Relaxed structures from a DFT study of these cases:
- MoO2Cl2 adsorbed on hydroxylated wurtzite ZnO(0001), with 5.6 bridging OH per nm²
- the reaction MoO2Cl2 → MoO2Cl* + Cl* on hydroxylated wurtzite ZnO(0001), with 5.6 bridging OH per nm²

They can include metastable forms and reference structures, such as a clean host or a free molecule. Learned potentials proposed many of the starting structures, and made any amorphous part.

A slab (Cl2H12MoO56Zn48), relaxed in r2SCAN+rVV10 with the first 54 atoms held:
119
Lattice="11.174 0 0 -5.587 9.677 0 0 0 30" pbc="T T F"
H 0.863 1.576 6
H 6.45 1.576 6
H 0.863 4.802 6
H 6.45 4.802 6
H 0.863 8.027 6
H 6.45 8.027 6
O 0.86 1.577 6.964
O 6.447 1.577 6.964
O 3.672 3.197 6.997
O 9.259 3.197 6.997
O 0.86 4.803 6.964
O 6.447 4.803 6.964
O -1.915 6.423 6.997
O 3.672 6.423 6.997
O 0.86 8.028 6.964
O 6.447 8.029 6.964
O -1.915 9.648 6.997
O 3.672 9.648 6.997
Zn 4.475 1.585 7.592
Zn 10.062 1.585 7.592
Zn 1.898 3.19 7.626
Zn 7.486 3.19 7.626
Zn -1.112 4.81 7.592
Zn 4.475 4.81 7.592
Zn -3.688 6.416 7.626
Zn 1.898 6.416 7.626
Zn -1.112 8.036 7.592
Zn 4.475 8.036 7.592
Zn -3.688 9.642 7.626
Zn 1.898 9.642 7.626
O 4.606 1.587 9.586
O 10.193 1.587 9.586
O 1.752 3.179 9.559
O 7.339 3.179 9.559
O -0.981 4.812 9.586
O 4.606 4.812 9.586
O 1.752 6.405 9.559
O 7.339 6.405 9.559
O -0.981 8.038 9.586
O 4.606 8.038 9.586
O -3.836 9.63 9.559
O 1.752 9.63 9.559
Zn 3.638 3.2 10.166
Zn 9.225 3.2 10.166
Zn -1.949 6.425 10.166
Zn 3.638 6.425 10.166
Zn -1.949 9.651 10.166
Zn 3.638 9.651 10.166
Zn 0.864 1.565 10.272
Zn 6.451 1.565 10.272
Zn 0.864 4.791 10.272
Zn 6.451 4.79 10.272
Zn 0.864 8.016 10.272
Zn 6.451 8.016 10.272
O 3.609 0.009 12.134
O 9.199 3.149 12.132
O 3.615 3.217 12.131
O -2.004 6.399 12.129
O 3.585 6.472 12.145
O 3.628 9.644 12.14
O 0.901 1.602 12.223
O 6.461 1.566 12.212
O 0.859 4.789 12.216
O 6.484 4.769 12.233
O 0.831 7.989 12.192
O 6.46 8.025 12.271
Zn -1.043 4.778 12.727
Zn 4.557 4.844 12.667
Zn -1.064 8.035 12.693
Zn 4.571 1.615 12.754
Zn 10.182 1.572 12.77
Zn 4.551 8.052 12.804
Zn 1.772 9.595 12.819
Zn 7.403 3.141 12.93
Zn 1.807 3.216 12.94
Zn 1.746 6.403 12.915
Zn 7.375 6.385 12.919
Zn -3.787 9.675 12.912
O -1.138 4.737 14.644
O 4.577 4.968 14.591
O -1.183 8.049 14.609
O 10.262 1.496 14.708
O 4.617 1.698 14.702
O 1.738 9.466 14.75
O 4.559 8.094 14.808
O 1.824 0.033 14.913
O 7.406 3.073 14.931
O 1.896 3.301 14.913
O 1.693 6.403 14.886
O 7.34 6.343 14.971
Zn 3.743 0.058 15.34
Zn -1.891 6.387 15.337
Zn 3.568 6.475 15.301
Zn 6.441 8.058 15.331
Zn 9.166 0.021 15.355
Zn 3.787 3.329 15.354
Zn 6.351 4.664 15.378
Zn 6.441 1.391 15.523
Zn 9.327 3.076 15.484
Zn 0.594 7.996 15.538
Zn 0.858 1.748 15.589
Zn 0.637 4.834 15.595
O 5.325 0.006 16.644
O -0.204 3.297 16.686
O -0.348 6.468 16.682
O 5.106 3.903 16.865
Cl 8.464 1.145 17.313
H 4.45 5.351 17.332
O 4.014 6.252 17.292
O 6.166 8.093 17.366
O 1.491 1.125 17.512
H 4.7 6.903 17.53
H -0.222 3.154 17.637
H 5.408 3.308 17.559
H -0.473 6.514 17.634
H -0.321 9.647 17.603
Mo -4.296 9.329 18.419
Cl -2.268 8.576 19.159
O -5.317 9.609 19.73

A slab (Cl2H12MoO56Zn48), relaxed in r2SCAN+rVV10 with the first 54 atoms held:
119
Lattice="11.174 0 0 -5.587 9.677 0 0 0 30" pbc="T T F"
H 0.863 1.576 6
H 6.45 1.576 6
H 0.863 4.802 6
H 6.45 4.802 6
H 0.863 8.027 6
H 6.45 8.027 6
O 0.86 1.577 6.964
O 6.447 1.577 6.964
O 3.672 3.197 6.997
O 9.259 3.197 6.997
O 0.86 4.803 6.964
O 6.447 4.803 6.964
O -1.915 6.423 6.997
O 3.672 6.423 6.997
O 0.86 8.028 6.964
O 6.447 8.029 6.964
O -1.915 9.648 6.997
O 3.672 9.648 6.997
Zn 4.475 1.585 7.592
Zn 10.062 1.585 7.592
Zn 1.898 3.19 7.626
Zn 7.486 3.19 7.626
Zn -1.112 4.81 7.592
Zn 4.475 4.81 7.592
Zn -3.688 6.416 7.626
Zn 1.898 6.416 7.626
Zn -1.112 8.036 7.592
Zn 4.475 8.036 7.592
Zn -3.688 9.642 7.626
Zn 1.898 9.642 7.626
O 4.606 1.587 9.586
O 10.193 1.587 9.586
O 1.752 3.179 9.559
O 7.339 3.179 9.559
O -0.981 4.812 9.586
O 4.606 4.812 9.586
O 1.752 6.405 9.559
O 7.339 6.405 9.559
O -0.981 8.038 9.586
O 4.606 8.038 9.586
O -3.836 9.63 9.559
O 1.752 9.63 9.559
Zn 3.638 3.2 10.166
Zn 9.225 3.2 10.166
Zn -1.949 6.425 10.166
Zn 3.638 6.425 10.166
Zn -1.949 9.651 10.166
Zn 3.638 9.651 10.166
Zn 0.864 1.565 10.272
Zn 6.451 1.565 10.272
Zn 0.864 4.791 10.272
Zn 6.451 4.79 10.272
Zn 0.864 8.016 10.272
Zn 6.451 8.016 10.272
O 9.215 0.012 12.133
O 3.591 3.169 12.123
O 9.199 3.195 12.14
O -1.996 6.382 12.149
O 3.586 6.434 12.124
O -1.986 9.601 12.135
O 0.895 1.545 12.232
O 6.453 1.581 12.202
O 6.431 4.815 12.2
O 6.466 8.03 12.216
O 0.883 8.063 12.241
O 0.882 4.808 12.261
Zn 4.551 1.552 12.698
Zn 4.532 4.801 12.69
Zn -1.035 7.995 12.722
Zn 4.56 8.05 12.693
Zn 10.176 1.608 12.779
Zn -1.033 4.788 12.778
Zn 7.408 0.017 12.903
Zn 1.791 3.155 12.919
Zn 7.354 3.206 12.873
Zn 1.792 6.449 12.912
Zn 7.338 6.409 12.919
Zn -3.788 9.612 12.963
O 4.529 1.49 14.621
O 4.42 4.788 14.607
O 4.5 8.062 14.609
O -0.944 1.687 14.725
O -1.011 7.882 14.675
O 7.301 3.242 14.808
O -1.002 4.768 14.755
O 7.464 0.1 14.896
O 1.799 3.136 14.922
O 7.287 6.386 14.892
O 1.774 6.526 14.958
O -3.725 9.534 14.956
Zn 3.718 3.118 15.325
Zn 0.858 4.81 15.319
Zn -2.011 6.352 15.311
Zn 3.714 6.441 15.334
Zn 9.358 0.039 15.368
Zn 9.167 3.182 15.39
Zn 0.795 8.202 15.389
Zn -1.825 9.544 15.365
Zn 0.817 1.433 15.628
Zn 6.296 1.641 15.557
Zn 6.196 4.774 15.551
Zn 6.235 7.977 15.606
O 5.299 3.132 16.638
O 5.261 6.367 16.684
O -0.205 9.5 16.664
O 5.296 9.548 16.686
O 0.717 4.948 17.358
O -1.775 6.137 17.368
H -0.834 5.895 17.499
H 10.835 0.056 17.628
O 1.304 2.12 17.553
H 5.2 3.148 17.594
Cl 8.918 3.056 17.641
H -2.212 5.295 17.619
H 5.119 6.342 17.635
H -0.276 9.404 17.619
Mo 1.27 3.634 18.419
Cl 3.38 4.176 19.115
O 0.298 3.517 19.787

A slab (Cl2H12MoO56Zn48), relaxed in r2SCAN+rVV10 with the first 54 atoms held:
119
Lattice="11.174 0 0 -5.587 9.677 0 0 0 30" pbc="T T F"
H 0.863 1.576 6
H 6.45 1.576 6
H 0.863 4.802 6
H 6.45 4.802 6
H 0.863 8.027 6
H 6.45 8.027 6
O 0.86 1.577 6.964
O 6.447 1.577 6.964
O 3.672 3.197 6.997
O 9.259 3.197 6.997
O 0.86 4.803 6.964
O 6.447 4.803 6.964
O -1.915 6.423 6.997
O 3.672 6.423 6.997
O 0.86 8.028 6.964
O 6.447 8.029 6.964
O -1.915 9.648 6.997
O 3.672 9.648 6.997
Zn 4.475 1.585 7.592
Zn 10.062 1.585 7.592
Zn 1.898 3.19 7.626
Zn 7.486 3.19 7.626
Zn -1.112 4.81 7.592
Zn 4.475 4.81 7.592
Zn -3.688 6.416 7.626
Zn 1.898 6.416 7.626
Zn -1.112 8.036 7.592
Zn 4.475 8.036 7.592
Zn -3.688 9.642 7.626
Zn 1.898 9.642 7.626
O 4.606 1.587 9.586
O 10.193 1.587 9.586
O 1.752 3.179 9.559
O 7.339 3.179 9.559
O -0.981 4.812 9.586
O 4.606 4.812 9.586
O 1.752 6.405 9.559
O 7.339 6.405 9.559
O -0.981 8.038 9.586
O 4.606 8.038 9.586
O -3.836 9.63 9.559
O 1.752 9.63 9.559
Zn 3.638 3.2 10.166
Zn 9.225 3.2 10.166
Zn -1.949 6.425 10.166
Zn 3.638 6.425 10.166
Zn -1.949 9.651 10.166
Zn 3.638 9.651 10.166
Zn 0.864 1.565 10.272
Zn 6.451 1.565 10.272
Zn 0.864 4.791 10.272
Zn 6.451 4.79 10.272
Zn 0.864 8.016 10.272
Zn 6.451 8.016 10.272
O 3.606 3.165 12.146
O 9.2 3.198 12.119
O -1.997 6.42 12.133
O 3.593 6.434 12.137
O 3.598 9.676 12.127
O 0.851 1.585 12.225
O 6.496 1.604 12.22
O 0.902 4.774 12.241
O 6.436 4.804 12.201
O 6.401 8.011 12.192
O -1.942 9.636 12.167
O 0.902 8.014 12.254
Zn 4.62 1.603 12.737
Zn -1.025 4.795 12.712
Zn 4.542 4.814 12.717
Zn -0.998 7.983 12.717
Zn 10.113 1.593 12.797
Zn 4.512 8.065 12.777
Zn -3.841 9.61 12.78
Zn 1.803 3.154 12.941
Zn 7.401 3.237 12.922
Zn 1.807 6.379 12.949
Zn 7.329 6.417 12.883
Zn 1.811 9.674 12.943
O -1.017 4.85 14.629
O 4.456 4.803 14.637
O 4.667 1.52 14.717
O 10.129 1.638 14.728
O -1.004 7.973 14.728
O 4.44 8.129 14.696
O -3.783 9.543 14.743
O 7.293 6.475 14.826
O 7.334 0.019 14.912
O 7.427 3.379 14.863
Zn -1.92 9.624 14.934
O 1.839 3.049 14.982
O 1.779 6.324 14.99
Zn -2.024 6.376 15.263
Zn 0.847 8.042 15.332
Zn 0.775 1.42 15.406
Zn 3.765 3.152 15.398
Zn 3.743 6.457 15.405
Zn 9.305 3.234 15.527
Zn 0.765 4.668 15.459
Zn 9.266 0.047 15.644
Zn 6.505 1.764 15.608
Zn 6.253 4.853 15.555
Zn 6.237 8.025 15.581
O 0.066 0.03 16.702
O 5.314 3.174 16.692
O 5.404 6.377 16.677
O -0.452 3.931 16.918
H -1.252 5.291 17.329
O -1.748 6.168 17.283
O 3.249 8.179 17.325
Cl 8.246 1.663 17.359
O 0.454 7.831 17.367
H -1.089 6.842 17.532
H 11.083 0.059 17.649
H 5.284 6.374 17.631
H 5.298 3.161 17.653
H -0.194 3.395 17.675
Mo 1.958 7.477 18.239
Cl 2.362 5.209 18.302
O 1.919 8.122 19.798

A slab (Cl2H12MoO56Zn48), relaxed in r2SCAN+rVV10 with the first 54 atoms held:
119
Lattice="11.174 0 0 -5.587 9.677 0 0 0 30" pbc="T T F"
H 0.863 1.576 6
H 6.45 1.576 6
H 0.863 4.802 6
H 6.45 4.802 6
H 0.863 8.027 6
H 6.45 8.027 6
O 0.86 1.577 6.964
O 6.447 1.577 6.964
O 3.672 3.197 6.997
O 9.259 3.197 6.997
O 0.86 4.803 6.964
O 6.447 4.803 6.964
O -1.915 6.423 6.997
O 3.672 6.423 6.997
O 0.86 8.028 6.964
O 6.447 8.029 6.964
O -1.915 9.648 6.997
O 3.672 9.648 6.997
Zn 4.475 1.585 7.592
Zn 10.062 1.585 7.592
Zn 1.898 3.19 7.626
Zn 7.486 3.19 7.626
Zn -1.112 4.81 7.592
Zn 4.475 4.81 7.592
Zn -3.688 6.416 7.626
Zn 1.898 6.416 7.626
Zn -1.112 8.036 7.592
Zn 4.475 8.036 7.592
Zn -3.688 9.642 7.626
Zn 1.898 9.642 7.626
O 4.606 1.587 9.586
O 10.193 1.587 9.586
O 1.752 3.179 9.559
O 7.339 3.179 9.559
O -0.981 4.812 9.586
O 4.606 4.812 9.586
O 1.752 6.405 9.559
O 7.339 6.405 9.559
O -0.981 8.038 9.586
O 4.606 8.038 9.586
O -3.836 9.63 9.559
O 1.752 9.63 9.559
Zn 3.638 3.2 10.166
Zn 9.225 3.2 10.166
Zn -1.949 6.425 10.166
Zn 3.638 6.425 10.166
Zn -1.949 9.651 10.166
Zn 3.638 9.651 10.166
Zn 0.864 1.565 10.272
Zn 6.451 1.565 10.272
Zn 0.864 4.791 10.272
Zn 6.451 4.79 10.272
Zn 0.864 8.016 10.272
Zn 6.451 8.016 10.272
O 3.57 3.171 12.13
O 9.197 3.193 12.135
O -2.004 6.402 12.141
O 3.611 6.408 12.117
O -1.964 9.633 12.139
O 3.614 9.672 12.126
O 0.907 1.549 12.234
O 6.435 1.6 12.222
O 6.436 4.786 12.21
O 6.465 8.025 12.206
O 0.883 8.068 12.228
O 0.887 4.805 12.267
Zn 10.178 1.593 12.727
Zn -1.038 4.801 12.729
Zn 4.535 4.772 12.725
Zn -1.032 8.013 12.712
Zn 4.559 8.035 12.682
Zn 4.537 1.587 12.775
Zn 7.391 0.024 12.894
Zn 7.37 3.198 12.919
Zn 7.323 6.398 12.901
Zn 1.814 6.462 12.873
Zn -3.773 9.6 12.935
Zn 1.795 3.153 12.974
O 4.449 4.746 14.642
O 4.497 8.024 14.591
O 4.483 1.574 14.71
O 10.223 1.631 14.666
O -1.03 4.815 14.704
O -1.011 7.917 14.659
O 7.44 0.106 14.887
O 7.414 3.224 14.878
O 7.268 6.366 14.87
O 1.814 6.568 14.893
O -3.717 9.487 14.916
O 1.723 3.15 15
Zn 0.834 4.906 15.219
Zn 9.286 3.18 15.344
Zn -2.034 6.396 15.259
Zn 3.745 9.672 15.321
Zn 3.735 6.402 15.355
Zn 0.792 8.191 15.399
Zn -1.824 9.574 15.39
Zn 0.807 1.368 15.535
Zn 6.296 1.632 15.577
Zn 3.696 3.19 15.56
Zn 6.228 4.759 15.572
Zn 6.227 7.959 15.592
O 5.257 9.518 16.637
O 5.525 3.134 16.716
O 5.3 6.375 16.695
O -0.195 9.483 16.674
O 0.595 5.302 17.21
O -1.791 6.34 17.322
O 3.067 4.225 17.436
H -0.885 5.929 17.425
H 10.822 0.052 17.574
Cl -1.069 2.951 17.627
H 5.091 6.333 17.633
H -0.304 9.354 17.621
H 5.326 3.16 17.656
Cl 1.934 1.538 17.838
H -2.388 5.738 17.782
Mo 1.446 3.935 18.001
O 1.418 4.228 19.657

A slab (Cl2H12MoO56Zn48), relaxed in r2SCAN+rVV10 with the first 54 atoms held:
119
Lattice="11.174 0 0 -5.587 9.677 0 0 0 30" pbc="T T F"
H 0.863 1.576 6
H 6.45 1.576 6
H 0.863 4.802 6
H 6.45 4.802 6
H 0.863 8.027 6
H 6.45 8.027 6
O 0.86 1.577 6.964
O 6.447 1.577 6.964
O 3.672 3.197 6.997
O 9.259 3.197 6.997
O 0.86 4.803 6.964
O 6.447 4.803 6.964
O -1.915 6.423 6.997
O 3.672 6.423 6.997
O 0.86 8.028 6.964
O 6.447 8.029 6.964
O -1.915 9.648 6.997
O 3.672 9.648 6.997
Zn 4.475 1.585 7.592
Zn 10.062 1.585 7.592
Zn 1.898 3.19 7.626
Zn 7.486 3.19 7.626
Zn -1.112 4.81 7.592
Zn 4.475 4.81 7.592
Zn -3.688 6.416 7.626
Zn 1.898 6.416 7.626
Zn -1.112 8.036 7.592
Zn 4.475 8.036 7.592
Zn -3.688 9.642 7.626
Zn 1.898 9.642 7.626
O 4.606 1.587 9.586
O 10.193 1.587 9.586
O 1.752 3.179 9.559
O 7.339 3.179 9.559
O -0.981 4.812 9.586
O 4.606 4.812 9.586
O 1.752 6.405 9.559
O 7.339 6.405 9.559
O -0.981 8.038 9.586
O 4.606 8.038 9.586
O -3.836 9.63 9.559
O 1.752 9.63 9.559
Zn 3.638 3.2 10.166
Zn 9.225 3.2 10.166
Zn -1.949 6.425 10.166
Zn 3.638 6.425 10.166
Zn -1.949 9.651 10.166
Zn 3.638 9.651 10.166
Zn 0.864 1.565 10.272
Zn 6.451 1.565 10.272
Zn 0.864 4.791 10.272
Zn 6.451 4.79 10.272
Zn 0.864 8.016 10.272
Zn 6.451 8.016 10.272
O 3.58 3.189 12.128
O 9.184 3.177 12.123
O -1.989 6.438 12.147
O -1.932 9.638 12.149
O 3.612 9.618 12.146
O 0.826 1.611 12.185
O 6.481 1.588 12.239
O 0.868 4.814 12.215
O 6.489 4.83 12.231
O 3.614 6.429 12.151
O 0.898 7.975 12.221
O 6.421 8.011 12.225
Zn 4.577 1.621 12.701
Zn -1.037 4.791 12.712
Zn 4.565 4.803 12.684
Zn -0.978 7.998 12.75
Zn -3.836 9.669 12.739
Zn 10.12 1.572 12.778
Zn 4.537 8.026 12.836
Zn 1.744 3.19 12.92
Zn 7.4 3.221 12.929
Zn 7.384 6.449 12.945
Zn 1.787 9.601 12.886
Zn 1.812 6.373 12.978
O 4.596 4.719 14.606
O -1.124 4.776 14.621
O 1.816 0.07 14.664
O 10.078 1.529 14.699
O 4.577 1.617 14.693
O -0.954 8.06 14.734
O 4.542 8.018 14.825
O 1.727 3.162 14.866
O 7.367 3.259 14.935
O 1.712 9.559 14.854
Zn -1.929 9.652 14.949
O 1.872 6.297 14.961
O -3.778 6.553 14.979
Zn 6.415 1.569 15.311
Zn 3.587 3.201 15.293
Zn 3.773 6.317 15.432
Zn -1.861 6.41 15.388
Zn 3.607 9.634 15.409
Zn 9.316 3.172 15.485
Zn 6.371 4.906 15.46
Zn 6.413 8.233 15.488
Zn 0.649 4.734 15.606
Zn 0.702 1.554 15.661
Zn 0.827 7.86 15.655
O -0.182 3.157 16.703
O -0.35 6.263 16.677
O 5.114 5.718 16.892
O -4.97 9.6 16.886
O 9.077 0.663 17.317
O 6.062 1.471 17.299
O 4.042 3.333 17.273
H 4.476 4.227 17.36
H 4.719 2.66 17.499
H 5.47 9.612 17.51
H -0.349 3.172 17.649
H 5.398 6.266 17.631
H -0.373 6.368 17.633
Cl 1.435 8.372 17.912
Cl 8.13 3.525 18.063
Mo 7.608 1.181 18.164
O 7.58 0.994 19.84

A slab (Cl2H12MoO56Zn48), relaxed in r2SCAN+rVV10 with the first 54 atoms held:
119
Lattice="11.174 0 0 -5.587 9.677 0 0 0 30" pbc="T T F"
H 0.863 1.576 6
H 6.45 1.576 6
H 0.863 4.802 6
H 6.45 4.802 6
H 0.863 8.027 6
H 6.45 8.027 6
O 0.86 1.577 6.964
O 6.447 1.577 6.964
O 3.672 3.197 6.997
O 9.259 3.197 6.997
O 0.86 4.803 6.964
O 6.447 4.803 6.964
O -1.915 6.423 6.997
O 3.672 6.423 6.997
O 0.86 8.028 6.964
O 6.447 8.029 6.964
O -1.915 9.648 6.997
O 3.672 9.648 6.997
Zn 4.475 1.585 7.592
Zn 10.062 1.585 7.592
Zn 1.898 3.19 7.626
Zn 7.486 3.19 7.626
Zn -1.112 4.81 7.592
Zn 4.475 4.81 7.592
Zn -3.688 6.416 7.626
Zn 1.898 6.416 7.626
Zn -1.112 8.036 7.592
Zn 4.475 8.036 7.592
Zn -3.688 9.642 7.626
Zn 1.898 9.642 7.626
O 4.606 1.587 9.586
O 10.193 1.587 9.586
O 1.752 3.179 9.559
O 7.339 3.179 9.559
O -0.981 4.812 9.586
O 4.606 4.812 9.586
O 1.752 6.405 9.559
O 7.339 6.405 9.559
O -0.981 8.038 9.586
O 4.606 8.038 9.586
O -3.836 9.63 9.559
O 1.752 9.63 9.559
Zn 3.638 3.2 10.166
Zn 9.225 3.2 10.166
Zn -1.949 6.425 10.166
Zn 3.638 6.425 10.166
Zn -1.949 9.651 10.166
Zn 3.638 9.651 10.166
Zn 0.864 1.565 10.272
Zn 6.451 1.565 10.272
Zn 0.864 4.791 10.272
Zn 6.451 4.79 10.272
Zn 0.864 8.016 10.272
Zn 6.451 8.016 10.272
O 3.611 3.218 12.127
O 3.606 6.424 12.12
O 3.592 9.647 12.125
O -1.994 9.659 12.14
O 0.902 1.556 12.246
O 6.396 1.561 12.194
O 9.227 3.189 12.166
O 0.908 4.835 12.217
O 6.446 4.809 12.225
O -1.974 6.405 12.155
O 0.839 8.02 12.208
O 6.492 7.994 12.238
Zn 10.175 1.536 12.705
Zn -0.969 4.832 12.733
Zn 4.566 8.023 12.694
Zn 4.509 1.601 12.8
Zn 7.331 3.154 12.789
Zn 4.533 4.822 12.779
Zn -1.049 8.054 12.761
Zn 1.811 3.22 12.909
Zn 7.396 6.379 12.945
Zn 1.811 6.46 12.937
Zn 1.743 9.639 12.865
Zn -3.777 9.6 12.956
O 4.572 8.082 14.609
O 10.173 1.53 14.707
O 4.439 1.671 14.722
O -0.919 4.749 14.712
O 4.555 4.88 14.713
O -1.141 8.065 14.69
O 7.309 0.014 14.799
O 7.39 3.086 14.757
O 1.756 3.243 14.868
Zn 9.257 3.175 14.938
O 1.85 6.582 14.893
O 7.431 6.272 14.989
O -3.832 9.547 14.982
Zn 3.573 9.611 15.248
Zn 0.852 1.6 15.303
Zn 6.364 4.641 15.416
Zn -1.811 6.381 15.397
Zn 6.347 7.896 15.449
Zn 3.727 0.031 15.526
Zn 3.734 6.477 15.492
Zn 6.252 1.556 15.586
Zn 3.684 3.293 15.585
Zn 0.918 4.959 15.619
Zn 0.686 8.076 15.567
O 5.612 3.248 16.7
O -0.261 6.37 16.702
O -0.053 9.596 16.709
O 5.12 7.139 16.895
O 3.144 1.148 17.311
O 0.375 1.67 17.341
H 4.407 8.567 17.323
O 3.919 9.444 17.256
Cl 2.63 4.648 17.384
H 10.157 0.46 17.476
H 5.481 3.308 17.65
H -0.283 6.35 17.662
H 5.387 6.646 17.676
H -0.192 9.622 17.659
Mo 1.725 1.062 18.31
O -4.175 9.097 18.613
Cl 1.98 2.138 20.29

A slab (H12O54Zn48), relaxed in r2SCAN+rVV10 with the first 54 atoms held:
114
Lattice="11.174 0 0 -5.587 9.677 0 0 0 30" pbc="T T F"
H 0.863 1.576 6
H 6.45 1.576 6
H 0.863 4.802 6
H 6.45 4.802 6
H 0.863 8.027 6
H 6.45 8.027 6
O 0.86 1.577 6.964
O 6.447 1.577 6.964
O 3.672 3.197 6.997
O 9.259 3.197 6.997
O 0.86 4.803 6.964
O 6.447 4.803 6.964
O -1.915 6.423 6.997
O 3.672 6.423 6.997
O 0.86 8.028 6.964
O 6.447 8.029 6.964
O -1.915 9.648 6.997
O 3.672 9.648 6.997
Zn 4.475 1.585 7.592
Zn 10.062 1.585 7.592
Zn 1.898 3.19 7.626
Zn 7.486 3.19 7.626
Zn -1.112 4.81 7.592
Zn 4.475 4.81 7.592
Zn -3.688 6.416 7.626
Zn 1.898 6.416 7.626
Zn -1.112 8.036 7.592
Zn 4.475 8.036 7.592
Zn -3.688 9.642 7.626
Zn 1.898 9.642 7.626
O 4.606 1.587 9.586
O 10.193 1.587 9.586
O 1.752 3.179 9.559
O 7.339 3.179 9.559
O -0.981 4.812 9.586
O 4.606 4.812 9.586
O 1.752 6.405 9.559
O 7.339 6.405 9.559
O -0.981 8.038 9.586
O 4.606 8.038 9.586
O -3.836 9.63 9.559
O 1.752 9.63 9.559
Zn 3.638 3.2 10.166
Zn 9.225 3.2 10.166
Zn -1.949 6.425 10.166
Zn 3.638 6.425 10.166
Zn -1.949 9.651 10.166
Zn 3.638 9.651 10.166
Zn 0.864 1.565 10.272
Zn 6.451 1.565 10.272
Zn 0.864 4.791 10.272
Zn 6.451 4.79 10.272
Zn 0.864 8.016 10.272
Zn 6.451 8.016 10.272
O 3.564 3.159 12.15
O -1.976 6.416 12.139
O 3.652 6.451 12.116
O -1.974 9.613 12.113
O 3.609 9.656 12.142
O 6.434 1.528 12.228
O 0.891 1.586 12.237
O 9.178 3.243 12.186
O 6.421 4.768 12.192
O 6.48 8.021 12.197
O 0.899 8.055 12.205
O 0.875 4.805 12.259
Zn 10.154 1.587 12.672
Zn 4.521 4.791 12.692
Zn -0.999 8.034 12.738
Zn 4.527 1.54 12.766
Zn -1.012 4.864 12.795
Zn 4.599 8.059 12.759
Zn 7.286 3.161 12.87
Zn 7.345 6.383 12.861
Zn 1.83 6.457 12.856
Zn -3.772 9.612 12.903
Zn 1.773 3.193 12.984
Zn 1.804 9.631 12.987
O 10.153 1.707 14.632
O 4.444 4.76 14.611
O 4.443 1.471 14.695
O -0.925 7.953 14.654
O 4.702 8.121 14.69
O -1.028 4.872 14.841
O 7.302 6.233 14.786
O 1.959 6.517 14.792
O -3.759 9.611 14.847
O 7.267 3.121 14.877
Zn 9.141 3.268 14.957
O 1.896 9.658 14.971
O 1.709 3.223 15.076
Zn 3.686 3.134 15.345
Zn -2.028 6.517 15.345
Zn 3.827 6.487 15.293
Zn 9.39 0.026 15.373
Zn 0.778 1.467 15.402
Zn 6.198 4.746 15.538
Zn 0.866 5.015 15.481
Zn -1.883 9.46 15.522
Zn 6.228 1.502 15.587
Zn 0.809 8.016 15.637
Zn 6.487 7.94 15.667
O 10.917 0.263 16.746
O 5.273 3.179 16.705
O 5.335 6.394 16.697
O -2.826 7.859 16.724
O -0.153 9.62 16.75
O 0.561 6.374 16.919
H -0.138 6.333 17.576
H 5.158 6.371 17.641
H 10.774 0.475 17.671
H 5.156 3.226 17.657
H -2.774 7.791 17.681
H -0.197 9.617 17.709

A slab (H12O54Zn48), relaxed in r2SCAN+rVV10 with the first 54 atoms held:
114
Lattice="11.174 0 0 -5.587 9.677 0 0 0 30" pbc="T T F"
H 0.863 1.576 6
H 6.45 1.576 6
H 0.863 4.802 6
H 6.45 4.802 6
H 0.863 8.027 6
H 6.45 8.027 6
O 0.86 1.577 6.964
O 6.447 1.577 6.964
O 3.672 3.197 6.997
O 9.259 3.197 6.997
O 0.86 4.803 6.964
O 6.447 4.803 6.964
O -1.915 6.423 6.997
O 3.672 6.423 6.997
O 0.86 8.028 6.964
O 6.447 8.029 6.964
O -1.915 9.648 6.997
O 3.672 9.648 6.997
Zn 4.475 1.585 7.592
Zn 10.062 1.585 7.592
Zn 1.898 3.19 7.626
Zn 7.486 3.19 7.626
Zn -1.112 4.81 7.592
Zn 4.475 4.81 7.592
Zn -3.688 6.416 7.626
Zn 1.898 6.416 7.626
Zn -1.112 8.036 7.592
Zn 4.475 8.036 7.592
Zn -3.688 9.642 7.626
Zn 1.898 9.642 7.626
O 4.606 1.587 9.586
O 10.193 1.587 9.586
O 1.752 3.179 9.559
O 7.339 3.179 9.559
O -0.981 4.812 9.586
O 4.606 4.812 9.586
O 1.752 6.405 9.559
O 7.339 6.405 9.559
O -0.981 8.038 9.586
O 4.606 8.038 9.586
O -3.836 9.63 9.559
O 1.752 9.63 9.559
Zn 3.638 3.2 10.166
Zn 9.225 3.2 10.166
Zn -1.949 6.425 10.166
Zn 3.638 6.425 10.166
Zn -1.949 9.651 10.166
Zn 3.638 9.651 10.166
Zn 0.864 1.565 10.272
Zn 6.451 1.565 10.272
Zn 0.864 4.791 10.272
Zn 6.451 4.79 10.272
Zn 0.864 8.016 10.272
Zn 6.451 8.016 10.272
O -1.972 6.419 12.118
O 3.637 6.461 12.135
O -1.988 9.619 12.113
O 3.618 9.639 12.136
O 6.422 1.529 12.224
O 0.894 1.592 12.227
O 3.572 3.164 12.154
O 9.156 3.232 12.159
O 6.423 4.787 12.199
O 0.897 8.048 12.213
O 6.485 8.001 12.213
O 0.892 4.815 12.26
Zn 10.151 1.588 12.639
Zn 4.523 4.801 12.694
Zn -1.019 4.852 12.747
Zn -1.015 8.032 12.729
Zn 4.519 1.536 12.775
Zn 4.606 8.058 12.784
Zn 7.274 3.164 12.858
Zn 7.388 6.374 12.901
Zn 1.824 6.462 12.899
Zn -3.788 9.618 12.903
Zn 1.775 3.192 12.979
Zn 1.81 9.639 12.963
O 10.139 1.709 14.574
O 4.444 4.781 14.619
O -0.961 7.981 14.636
O 4.426 1.468 14.709
O -1.038 4.825 14.73
O 4.71 8.125 14.734
O 7.411 6.2 14.833
O 7.241 3.116 14.865
Zn 9.117 3.252 14.933
O 1.918 6.522 14.882
O -3.814 9.628 14.853
O 1.905 9.671 14.937
O 1.712 3.225 15.073
Zn 3.686 3.144 15.349
Zn 3.82 6.493 15.316
Zn 9.392 0.06 15.392
Zn 0.729 1.492 15.428
Zn 0.801 4.976 15.423
Zn 6.213 4.75 15.533
Zn -1.886 6.49 15.534
Zn -1.921 9.469 15.514
Zn 6.226 1.505 15.585
Zn 6.553 7.87 15.564
Zn 0.775 8.073 15.561
O 5.264 3.185 16.707
O -0.05 6.307 16.737
O 5.351 6.396 16.705
O -2.865 7.961 16.739
O -0.109 9.605 16.742
O 10.68 0.665 16.847
H 11.025 0.032 17.483
H 5.15 3.213 17.661
H -0.045 6.231 17.695
H 5.234 6.311 17.655
H -2.791 7.912 17.695
H -0.125 9.593 17.702
